Relaxed structures from a DFT study of gaseous Sn(NMe2); name: (dimethylamido)tin

They can include metastable forms and fragments. An ion may have rearranged or come apart. Learned potentials proposed many of the starting structures.

The neutral form of Sn(NMe2) (2 C, 6 H, 1 N and 1 Sn atoms, doublet), relaxed in ωB97X-D3(BJ):
10
pbc="F F F"
Sn -1.665 -1.937 0.416
C -0.757 0.964 0.027
N -0.371 -0.431 0.092
C 1.054 -0.619 -0.101
H -1.834 1.069 0.177
H -0.503 1.403 -0.949
H -0.245 1.558 0.797
H 1.635 -0.086 0.666
H 1.377 -0.241 -1.081
H 1.309 -1.68 -0.044

The cation of Sn(NMe2) (2 C, 6 H, 1 N and 1 Sn atoms, charge +1, singlet), relaxed in ωB97X-D3(BJ):
10
pbc="F F F"
Sn -1.598 -1.892 0.419
C -0.784 0.974 0.035
N -0.358 -0.423 0.093
C 1.076 -0.629 -0.111
H -1.864 1.061 0.195
H -0.549 1.402 -0.944
H -0.276 1.558 0.808
H 1.648 -0.1 0.656
H 1.375 -0.258 -1.096
H 1.33 -1.693 -0.055

The anion of Sn(NMe2) (2 C, 6 H, 1 N and 1 Sn atoms, charge -1, triplet), relaxed in ωB97X-D3(BJ):
10
pbc="F F F"
Sn -1.222 1.906 1.308
C 0.925 0.606 -0.483
N -0.432 0.448 -0.038
C -0.734 -0.933 0.213
H 1.674 0.236 0.25
H 1.145 1.663 -0.665
H 1.111 0.057 -1.426
H -1.767 -1.041 0.558
H -0.62 -1.549 -0.701
H -0.08 -1.394 0.985
